Relaxed surfaces of TiVO3 (R-3)

Miller indices refer to the conventional cell with roughly a = 5.0 Å, c = 14.0 Å. A slab's termination, or an adsorbate's site, needn't be the most stable one. Unless it was free, the lattice is the bulk crystal's, which may come from another functional.

A (10-14) slab (48 O, 16 Ti and 16 V atoms), relaxed in r2SCAN:
80
Lattice="5.0526 0 0 0 14.9228 0 0 0 25.4767" pbc="T T F"
O 4.007 4.978 7.447
O 4.007 12.44 7.447
O 1.684 6.008 8.113
O 1.684 13.47 8.113
O 3.151 2.336 8.167
O 3.151 9.798 8.167
Ti 2.671 4.102 8.429
Ti 2.671 11.564 8.429
V 2.52 0.331 8.479
V 2.52 7.792 8.479
Ti 0.044 5.555 8.765
Ti 0.044 13.016 8.765
V 4.919 1.911 9.053
O 0.818 3.706 9.061
O 4.346 7.359 9.123
V 4.919 9.372 9.053
O 0.818 11.168 9.061
O 4.346 14.821 9.123
O 3.497 4.654 9.979
O 3.497 12.116 9.979
O 1.515 1.007 10.074
O 1.515 8.468 10.074
O 0.732 5.788 10.827
O 0.732 13.249 10.827
O 4.226 1.947 10.92
O 4.226 9.409 10.92
V 0.026 3.858 11.044
V 0.026 11.32 11.044
Ti 0.001 0.03 11.11
Ti 0.001 7.492 11.11
Ti 2.505 1.514 11.643
Ti 2.505 8.976 11.643
V 2.518 5.193 11.715
V 2.518 12.654 11.715
O 3.342 7.078 11.846
O 3.342 14.539 11.846
O 1.805 3.262 11.908
O 1.805 10.723 11.908
O 0.953 0.592 12.666
O 0.953 8.053 12.666
O 4.1 4.396 12.811
O 4.1 11.857 12.811
O 3.248 1.726 13.569
O 1.711 5.371 13.631
O 3.248 9.187 13.569
O 1.711 12.833 13.631
Ti 2.548 3.474 13.833
V 2.534 7.256 13.761
Ti 2.548 10.935 13.833
V 2.534 14.718 13.761
V 5.027 1.13 14.432
Ti 5.052 4.958 14.367
V 5.027 8.591 14.432
Ti 5.052 12.419 14.367
O 0.826 3.04 14.557
O 4.321 6.662 14.65
O 0.826 10.502 14.557
O 4.321 14.123 14.65
O 3.537 3.981 15.403
O 3.537 11.442 15.403
O 1.556 0.333 15.497
O 1.556 7.795 15.497
O 4.234 1.281 16.415
V 0.133 3.077 16.423
O 0.707 5.09 16.354
O 4.234 8.743 16.415
V 0.133 10.538 16.423
O 0.707 12.551 16.354
Ti 5.008 6.894 16.711
Ti 5.008 14.356 16.711
Ti 2.381 0.885 17.048
V 2.533 4.657 16.997
Ti 2.381 8.347 17.048
V 2.533 12.118 16.997
O 1.902 2.651 17.31
O 1.902 10.113 17.31
O 3.369 6.441 17.364
O 3.369 13.902 17.364
O 1.045 0.01 18.029
O 1.045 7.471 18.029

A (11-20) slab (60 O, 20 Ti and 20 V atoms), relaxed in r2SCAN:
100
Lattice="8.7514 0 0 -2.9171 9.3024 0 0 0 26.7304" pbc="T T F"
O -0.008 3.273 7.457
O 2.909 7.924 7.457
O 3.082 3.393 7.589
O 5.752 3.433 7.646
O 6 8.044 7.589
O -0.082 8.084 7.646
Ti 7.321 2.648 8.298
V 1.457 4.27 8.272
Ti 1.486 7.299 8.298
V 4.374 8.921 8.272
V 1.453 0.13 8.412
Ti 4.354 2.244 8.415
V 4.37 4.781 8.412
Ti -1.48 6.895 8.415
O 5.903 1.12 8.842
O 0.069 5.771 8.842
O -0.202 1.114 9.132
O 2.715 5.765 9.132
O 2.977 1.201 9.308
O 5.894 5.852 9.308
O 4.349 3.434 9.938
O -1.486 8.085 9.938
O 7.407 3.427 10.017
O 1.573 8.079 10.017
O 1.362 3.441 10.107
O 4.28 8.093 10.107
V 5.824 0.173 10.772
Ti -0.047 2.033 10.786
V -0.01 4.825 10.772
Ti 2.87 6.684 10.786
Ti 2.859 2.536 10.896
V 5.848 4.496 10.864
Ti 5.776 7.188 10.896
V 0.014 9.147 10.864
O 1.518 1.199 11.591
O 4.435 5.85 11.591
O 4.252 1.21 11.677
O -1.582 5.861 11.677
O 7.325 1.204 11.785
O 1.491 5.856 11.785
O -0.068 3.46 12.38
O 2.849 8.111 12.38
O 3.054 3.445 12.556
O 5.757 3.453 12.643
O -0.078 8.104 12.643
O 5.971 8.096 12.556
Ti 7.3 2.599 13.342
V 1.452 4.486 13.348
Ti 1.466 7.25 13.342
V 4.369 9.138 13.348
V 1.465 0.165 13.383
Ti 4.368 2.052 13.389
V 4.382 4.816 13.383
Ti -1.466 6.704 13.389
O 5.912 1.198 14.088
O 0.078 5.849 14.088
O -0.137 1.206 14.175
O 2.78 5.858 14.175
O 2.985 1.191 14.351
O 5.902 5.842 14.351
O 4.344 3.447 14.946
O -1.491 8.098 14.946
O 7.416 3.441 15.053
O 1.4 3.452 15.14
O 1.582 8.092 15.053
O 4.317 8.103 15.14
Ti 0.058 2.115 15.835
Ti 2.976 6.766 15.835
V 5.82 0.156 15.866
Ti 2.964 2.619 15.944
V -0.014 4.807 15.866
Ti 5.881 7.27 15.944
V 5.844 4.478 15.958
V 0.01 9.129 15.958
O 1.555 1.21 16.623
O 4.472 5.861 16.623
O 4.261 1.224 16.713
O -1.573 5.875 16.713
O 7.32 1.217 16.792
O 1.486 5.868 16.792
O -0.06 3.45 17.422
O 2.857 8.101 17.422
O 3.119 3.537 17.598
O 6.036 8.188 17.598
O 5.766 3.531 17.888
O -0.069 8.182 17.888
Ti 7.314 2.408 18.316
V 1.465 4.521 18.319
Ti 1.48 7.059 18.316
V 4.382 9.172 18.319
Ti 4.348 2.003 18.432
Ti -1.486 6.654 18.432
V 1.461 0.381 18.458
V 4.378 5.032 18.458
O 5.916 1.218 19.084
O -0.165 1.259 19.142
O 0.082 5.869 19.084
O 2.752 5.91 19.142
O 2.925 1.379 19.273
O 5.842 6.03 19.273

A (01-15) slab (60 O, 20 Ti and 20 V atoms), relaxed in r2SCAN:
100
Lattice="5.0526 0 0 0 17.2996 0 0 0 26.0854" pbc="T T F"
O 2.839 0.94 7.284
O 0.312 9.59 7.284
O 1.621 4.209 7.554
O 4.147 12.859 7.554
Ti 2.573 2.633 7.986
V 2.491 5.928 7.955
Ti 0.046 11.283 7.986
V 5.017 14.578 7.955
O 3.404 7.748 8.271
O 0.878 16.398 8.271
O 4.198 3.167 8.484
O 1.671 11.817 8.484
Ti 4.992 8.519 8.735
Ti 2.466 17.169 8.735
V 0.122 4.912 8.815
O 0.959 6.855 8.777
V 2.648 13.562 8.815
O 3.485 15.505 8.777
O 1.749 1.77 9.403
O 4.275 10.42 9.403
O 3.32 5.578 9.718
O 0.794 14.228 9.718
O 4.07 0.53 10.033
O 1.544 9.18 10.033
Ti 2.556 7.583 10.087
Ti 0.03 16.233 10.087
V 5.011 2.375 10.194
V 2.485 11.025 10.194
O 0.816 4.226 10.59
O 3.342 12.876 10.59
O 4.217 8.136 10.758
O 1.691 16.786 10.758
V 2.537 1.298 11.242
V 0.011 9.948 11.242
O 3.464 3.153 11.313
Ti 2.522 4.816 11.279
O 0.937 11.802 11.313
Ti 5.048 13.466 11.279
O 1.793 6.712 11.64
O 4.319 15.362 11.64
O 0.735 1.939 12.062
O 3.262 10.589 12.062
Ti 5.035 3.849 12.479
O 4.081 5.504 12.452
V 0.009 7.325 12.502
Ti 2.509 12.499 12.479
O 1.555 14.154 12.452
V 2.535 15.974 12.502
O 3.376 0.516 12.953
O 0.849 9.165 12.953
O 1.677 4.445 13.132
O 4.203 13.095 13.132
Ti 0.017 1.111 13.606
V 2.517 6.286 13.583
O 3.498 8.106 13.633
Ti 2.544 9.761 13.606
V 5.044 14.936 13.583
O 0.972 16.756 13.633
O 4.317 3.021 14.023
O 1.791 11.671 14.023
O 0.733 6.899 14.446
O 3.26 15.548 14.446
Ti 2.531 0.144 14.806
O 1.589 1.808 14.773
V 2.516 3.662 14.843
Ti 0.004 8.794 14.806
O 4.115 10.458 14.773
V 5.042 12.312 14.844
O 3.362 5.475 15.328
O 0.835 14.124 15.328
O 4.237 0.735 15.495
O 1.711 9.384 15.495
V 0.042 2.585 15.892
V 2.568 11.235 15.892
Ti 5.023 6.027 15.998
Ti 2.496 14.677 15.998
O 0.983 4.43 16.052
O 3.509 13.08 16.052
O 4.259 8.032 16.367
O 1.733 16.682 16.367
O 3.304 3.191 16.683
O 0.778 11.84 16.683
V 4.931 0.049 17.271
O 1.568 6.755 17.309
V 2.405 8.698 17.271
O 4.094 15.405 17.309
Ti 2.587 5.091 17.35
Ti 0.06 13.741 17.35
O 0.855 1.793 17.601
O 3.381 10.443 17.601
O 4.175 5.862 17.815
O 1.649 14.512 17.815
Ti 2.48 2.328 18.1
V 0.035 7.682 18.13
Ti 5.006 10.978 18.1
V 2.562 16.332 18.13
O 3.432 0.751 18.532
O 0.905 9.401 18.532
O 2.214 4.021 18.801
O 4.74 12.67 18.801

A (0001) slab (24 O, 8 Ti and 8 V atoms), relaxed in r2SCAN:
40
Lattice="5.0526 0 0 -2.5263 4.3757 0 0 0 32.975" pbc="T T F"
V 0 2.917 7.826
O 3.465 0.086 8.409
O 0.868 1.332 8.409
O 3.246 2.958 8.409
Ti 2.526 1.459 9.304
Ti 0 0 9.68
O 1.673 0.122 10.632
O 4.111 1.388 10.632
O 1.796 2.866 10.632
V 0 2.917 11.676
V 2.526 1.459 12.001
O 0.738 1.537 13.044
O -1.564 2.968 13.044
O 0.826 4.246 13.044
Ti 0 0 13.895
Ti 0 2.917 14.429
O -0.733 1.381 15.284
O 1.697 3.051 15.284
O -0.964 4.32 15.284
V 2.526 1.459 16.323
V 0 0 16.653
O 3.259 0.077 17.691
O 0.964 1.515 17.691
O 3.356 2.784 17.691
Ti 0 2.917 18.547
Ti 2.526 1.459 19.081
O -0.826 1.588 19.932
O 1.564 2.866 19.932
O -0.738 4.297 19.932
V 0 0 20.975
V 0 2.917 21.3
O 3.468 0.071 22.344
O 0.854 1.337 22.344
O 3.257 2.968 22.344
Ti 2.526 1.459 23.296
Ti 0 0 23.672
O 1.658 0.127 24.567
O 4.114 1.373 24.567
O 1.807 2.876 24.567
V 0 2.917 25.15

A (20-25) slab (36 O, 12 Ti and 12 V atoms), relaxed in r2SCAN:
60
Lattice="5.0526 0 0 -2.5263 11.8203 0 0 0 25.7529" pbc="T T F"
O 1.515 0.997 7.465
O -1.744 10.146 7.488
Ti -2.356 11.674 8.164
O 4.202 1.752 8.3
V -0.16 9.45 8.282
O 0.877 11.079 8.725
Ti 2.582 1.147 8.878
V -0.008 3.327 9.108
O 1.348 8.163 9.111
O 0.63 5.329 9.225
O 1.808 2.772 9.679
O -1.54 11.809 9.814
Ti 0.082 6.925 9.912
V 2.394 4.714 10.025
O -0.915 8.933 10.026
O 3.3 6.479 10.395
Ti 2.461 8.354 10.599
V 0.019 10.753 10.657
O 4.05 3.641 10.827
O 3.264 0.86 10.932
O 1.787 9.967 11.363
O 0.953 7.179 11.535
V -0.002 0.078 11.629
Ti 2.525 2.442 11.621
O 1.697 4.356 11.856
O 0.817 1.874 12.231
V 2.555 6.178 12.388
Ti -0.026 3.781 12.488
O -0.955 10.853 12.495
O 3.254 8.095 12.612
O -0.728 5.402 13.141
O 3.481 2.644 13.258
Ti 2.553 9.716 13.265
V -0.029 7.32 13.365
O 1.709 11.624 13.522
O 0.83 9.142 13.897
V 0.002 1.599 14.124
Ti 0.001 11.055 14.132
O 1.573 6.319 14.218
O 0.74 3.53 14.389
O 1.789 0.818 14.821
O -1.524 9.857 14.926
V 2.507 2.745 15.096
Ti 0.066 5.143 15.154
O -0.773 7.019 15.357
O 3.442 4.565 15.727
V 0.133 8.784 15.728
Ti 2.444 6.573 15.841
O 4.066 1.689 15.939
O 0.718 10.725 16.074
O 1.897 8.169 16.528
O 1.178 5.335 16.642
V 2.535 10.17 16.645
Ti 2.471 0.531 16.875
O 1.649 2.419 17.028
V 2.686 4.048 17.471
O -1.676 11.746 17.453
Ti -0.17 1.824 17.59
O 3.538 0.68 18.288
O 4.27 3.352 18.265

A (10-11) slab (36 O, 12 Ti and 12 V atoms), relaxed in r2SCAN:
60
Lattice="5.0526 0 0 0 9.7491 0 0 0 26.6999" pbc="T T F"
O 0.772 0.774 7.353
O 3.298 5.649 7.353
V 4.881 4.723 7.885
V 2.355 9.597 7.885
O 1.379 3.362 8.301
O 3.906 8.236 8.302
Ti 0.102 1.887 8.554
Ti 2.629 6.761 8.554
O 3.344 1.243 8.864
O 0.817 6.117 8.864
O 4.135 3.698 9.385
O 1.609 8.573 9.385
Ti 2.466 2.947 9.748
Ti 4.992 7.821 9.748
O 0.966 1.54 10.167
O 3.492 6.415 10.167
V 2.534 0.285 10.613
V 0.008 5.159 10.613
O 1.775 4.189 11.012
O 4.302 9.063 11.012
O 3.25 2.003 11.513
O 0.724 6.877 11.513
V 5.041 1.032 11.925
V 2.515 5.906 11.925
O 4.092 4.614 12.368
O 1.565 9.488 12.368
Ti 2.533 3.267 12.725
Ti 0.006 8.141 12.725
O 0.834 2.499 13.114
O 3.36 7.373 13.113
O 4.219 0.12 13.586
O 1.693 4.995 13.586
Ti 5.046 4.226 13.975
Ti 2.52 9.101 13.975
O 3.487 2.879 14.332
O 0.961 7.754 14.332
V 0.011 1.587 14.775
V 2.538 6.461 14.775
O 1.803 0.616 15.186
O 4.329 5.491 15.186
O 0.751 3.305 15.688
O 3.277 8.179 15.688
V 2.518 2.334 16.086
V 5.045 7.208 16.086
O 4.087 1.079 16.533
O 1.56 5.953 16.533
Ti 0.06 4.546 16.952
Ti 2.587 9.421 16.952
O 3.444 3.795 17.315
O 0.917 8.669 17.315
O 1.709 1.376 17.836
O 4.235 6.25 17.836
Ti 4.95 0.732 18.145
Ti 2.424 5.607 18.145
O 1.147 4.131 18.398
O 3.673 9.006 18.398
V 2.698 2.77 18.815
V 0.171 7.645 18.815
O 4.281 1.844 19.347
O 1.755 6.719 19.347

A (02-27) slab (48 O, 16 Ti and 16 V atoms), relaxed in r2SCAN:
80
Lattice="5.0526 0 0 2.5263 13.8123 0 0 0 26.2406" pbc="T T F"
O 1.623 8.705 7.412
V 2.516 10.441 7.549
O 3.432 12.271 7.523
O 2.867 5.439 7.701
O 1.751 1.119 8.098
Ti 2.58 7.21 8.108
O 6.044 11.495 8.217
Ti 4.885 13.19 8.182
O 4.204 7.831 8.51
V 5.186 9.593 8.546
V 5.164 1.969 8.867
O 4.093 0.191 8.998
O 0.874 3.847 8.979
Ti 2.495 4.606 9.313
O 3.335 10.399 9.339
Ti 2.479 12.369 9.327
O 3.517 3.016 9.648
O 1.755 6.622 9.649
V 2.546 1.206 10.021
O 4.221 13.074 9.966
V 5.018 7.345 10.331
O 5.875 9.24 10.414
O 4.067 5.51 10.49
O 0.741 1.922 10.77
Ti 5.067 3.928 10.791
Ti 2.529 9.919 11.021
O 6.845 11.86 11.044
O 3.472 8.293 11.31
O 1.693 4.582 11.365
V 2.53 6.457 11.538
V 5.061 12.611 11.802
O 3.361 0.706 11.886
O 4.084 10.811 12.045
O 5.791 7.234 12.245
Ti 5.041 9.182 12.337
Ti 5.048 1.393 12.434
O 4.315 3.333 12.484
O 3.49 13.586 12.754
O 6.735 9.881 12.888
V 2.518 11.777 13.022
V 2.534 4.09 13.219
O 3.37 5.986 13.352
O 1.563 2.281 13.486
Ti 2.531 0.662 13.807
O 5.79 12.533 13.757
Ti 5.064 6.685 13.904
O 4.315 8.633 13.996
O 0.968 5.056 14.196
O 4.218 1.348 14.355
V 5.044 3.255 14.438
V 2.523 9.409 14.703
O 1.581 7.574 14.931
O 3.36 11.285 14.876
O 3.26 4.007 15.197
Ti 2.523 5.948 15.219
Ti 5.038 11.938 15.449
O 1.786 0.133 15.471
O 4.231 6.627 15.827
O 6.038 10.356 15.75
V 5.087 8.522 15.91
V 5.033 0.849 16.219
O 0.831 2.793 16.274
O 3.297 9.244 16.592
O 6.588 12.851 16.592
Ti 2.573 3.497 16.913
O 1.718 5.467 16.901
Ti 2.557 11.26 16.928
O 3.486 1.863 17.243
O 4.179 12.019 17.261
V 2.415 0.085 17.373
V 4.92 6.274 17.694
O 5.901 8.035 17.73
O 4.062 4.371 18.023
O 0.775 0.936 18.143
Ti 5.22 2.677 18.059
Ti 2.472 8.656 18.132
O 2.186 10.428 18.539
O 1.621 3.595 18.717
V 2.536 5.425 18.691
O 3.43 7.162 18.828

A (2-1-13) slab (60 O, 20 Ti and 20 V atoms), relaxed in r2SCAN:
100
Lattice="8.7514 0 0 -2.9171 10.586 0 0 0 25.9573" pbc="T T F"
V -0.049 0.478 7.691
V -1.507 5.771 7.691
O -0.181 4.552 8.202
O -1.64 9.845 8.202
O 5.797 4.571 8.256
O 4.339 9.864 8.256
O 3.07 4.558 8.36
O 1.612 9.851 8.36
O 5.877 1.998 8.521
O 4.418 7.291 8.521
Ti 4.252 3.13 8.551
Ti 2.793 8.423 8.551
O -0.205 1.937 8.824
Ti 7.216 3.342 8.842
O -1.663 7.229 8.824
Ti 5.758 8.635 8.842
O 3.045 1.775 8.851
O 1.587 7.068 8.851
V 1.478 5.111 9.438
V 0.02 10.404 9.438
V 5.846 0.232 9.61
V 4.388 5.525 9.61
O 4.337 3.525 10.433
O 2.878 8.818 10.433
Ti 0.025 1.789 10.73
O 1.367 3.371 10.66
O 7.385 3.42 10.656
Ti -1.434 7.082 10.73
O -0.091 8.664 10.66
O 5.927 8.713 10.656
O 1.537 0.671 10.829
Ti 2.89 2.226 10.808
O 0.078 5.964 10.829
Ti 1.431 7.519 10.809
O 4.253 0.64 10.903
O 2.794 5.933 10.903
O 7.345 0.593 11.081
O 5.887 5.886 11.081
V 5.801 3.961 11.83
V 4.343 9.254 11.83
V -0.008 4.233 11.97
V -1.466 9.526 11.97
O 3.061 2.204 12.748
O -0.055 2.276 12.697
O 1.602 7.497 12.748
O -1.514 7.569 12.697
Ti 4.381 0.633 12.792
O 5.771 2.166 12.846
Ti 2.922 5.926 12.792
O 4.313 7.459 12.846
O 4.439 4.802 13.111
O 2.98 10.095 13.111
Ti 7.288 1.043 13.166
O 7.149 4.764 13.209
Ti 5.829 6.336 13.166
O 5.691 10.057 13.209
O 1.514 4.692 13.26
O 0.055 9.985 13.26
V 1.466 2.735 13.987
V 0.008 8.028 13.987
V 4.409 3.008 14.128
V 2.95 8.301 14.128
O 4.323 1.082 14.877
O 2.865 6.375 14.877
O 1.38 1.005 15.129
O 7.416 1.036 15.054
Ti 7.32 4.742 15.149
O -0.078 6.298 15.129
O 5.957 6.329 15.054
Ti 5.862 10.035 15.149
Ti 1.434 5.18 15.227
Ti -0.025 10.473 15.227
O 2.825 3.549 15.302
O 0.091 3.597 15.297
O 1.366 8.842 15.302
O -1.367 8.89 15.297
O 5.873 3.444 15.525
O 4.415 8.737 15.525
V 5.822 1.443 16.347
V 4.364 6.737 16.347
V -0.02 1.858 16.519
V -1.478 7.151 16.519
Ti 2.994 3.626 17.115
O 1.663 5.032 17.134
O 7.165 5.194 17.107
Ti 1.535 8.919 17.115
O 0.205 10.325 17.134
O 5.706 10.487 17.107
Ti 5.958 3.839 17.407
O 4.333 4.97 17.436
Ti 4.5 9.132 17.407
O 2.874 10.263 17.436
O 7.14 2.41 17.598
O 5.681 7.703 17.598
O 4.413 2.397 17.702
O 2.954 7.69 17.702
O 1.64 2.417 17.756
O 0.181 7.71 17.756
V 2.966 1.198 18.266
V 1.507 6.491 18.266

A (2-1-13) slab (60 O, 20 Ti and 20 V atoms), relaxed in r2SCAN:
100
Lattice="8.7514 0 0 -2.9171 10.586 0 0 0 25.6425" pbc="T T F"
V 5.703 2.368 7.782
V 4.245 7.661 7.782
O 5.742 0.506 8.058
O 4.283 5.799 8.058
O 0.144 0.447 8.234
O 2.849 0.435 8.237
O -1.315 5.74 8.234
O 1.391 5.728 8.237
O 1.52 3.207 8.423
Ti -0.037 4.381 8.427
O 0.061 8.5 8.423
Ti -1.496 9.674 8.427
O 7.37 2.955 8.637
O 4.208 3.149 8.613
Ti 2.859 4.639 8.599
O 5.911 8.248 8.637
O 2.749 8.442 8.613
Ti 1.4 9.932 8.599
V 7.356 0.998 9.357
V 5.898 6.291 9.357
V 1.485 1.446 9.452
V 0.027 6.739 9.452
O -0.055 4.715 10.314
O -1.513 10.008 10.314
O 3.02 4.641 10.445
O 1.561 9.934 10.445
Ti 4.371 3.01 10.506
O 5.759 4.57 10.516
Ti 2.912 8.303 10.506
O 4.301 9.863 10.516
O 5.913 1.885 10.688
Ti 7.269 3.419 10.718
O 4.454 7.178 10.688
Ti 5.811 8.712 10.718
O -0.11 1.865 10.767
O -1.569 7.158 10.767
O 2.963 1.811 10.917
O 1.505 7.104 10.917
V 1.442 5.162 11.658
V -0.016 10.455 11.658
V 5.837 0.145 11.799
V 4.378 5.438 11.799
O 4.315 3.489 12.522
O 2.856 8.782 12.522
O 7.427 3.407 12.617
O 5.969 8.7 12.617
Ti 0.007 1.817 12.67
O 1.386 3.38 12.697
Ti -1.452 7.11 12.67
O -0.072 8.673 12.697
O 1.531 0.707 12.945
O 0.072 6 12.945
O 4.241 0.68 13.025
Ti 2.911 2.27 12.973
O 2.783 5.973 13.025
Ti 1.452 7.563 12.973
O 7.354 0.598 13.12
O 5.895 5.891 13.12
V 5.832 3.942 13.844
V 4.373 9.235 13.844
V 0.016 4.218 13.985
V -1.442 9.511 13.985
O -0.046 2.276 14.726
O -1.505 7.569 14.726
Ti 4.399 0.668 14.925
O 3.027 2.222 14.876
Ti 2.941 5.961 14.925
O 1.569 7.515 14.876
O 5.756 2.202 14.955
O 4.297 7.495 14.955
Ti 7.298 1.077 15.137
O 4.451 4.811 15.127
Ti 5.839 6.37 15.137
O 2.992 10.104 15.127
O 7.19 4.739 15.198
O 5.731 10.032 15.198
O 1.513 4.665 15.329
O 0.055 9.958 15.329
V 1.432 2.641 16.191
V -0.027 7.934 16.191
V 4.312 3.089 16.286
V 2.854 8.382 16.286
O 7.461 0.938 17.03
O 4.299 1.132 17.006
Ti 7.351 4.741 17.043
O 6.002 6.231 17.03
O 2.84 6.425 17.006
Ti 5.893 10.034 17.043
O 1.398 0.881 17.219
Ti 1.496 4.999 17.215
O -0.061 6.174 17.219
Ti 0.037 10.292 17.215
O 2.773 3.64 17.409
O 0.068 3.653 17.405
O -1.391 8.946 17.405
O 1.315 8.933 17.409
O 5.927 3.582 17.585
O 4.468 8.875 17.585
V 5.965 1.719 17.86
V 4.507 7.012 17.86
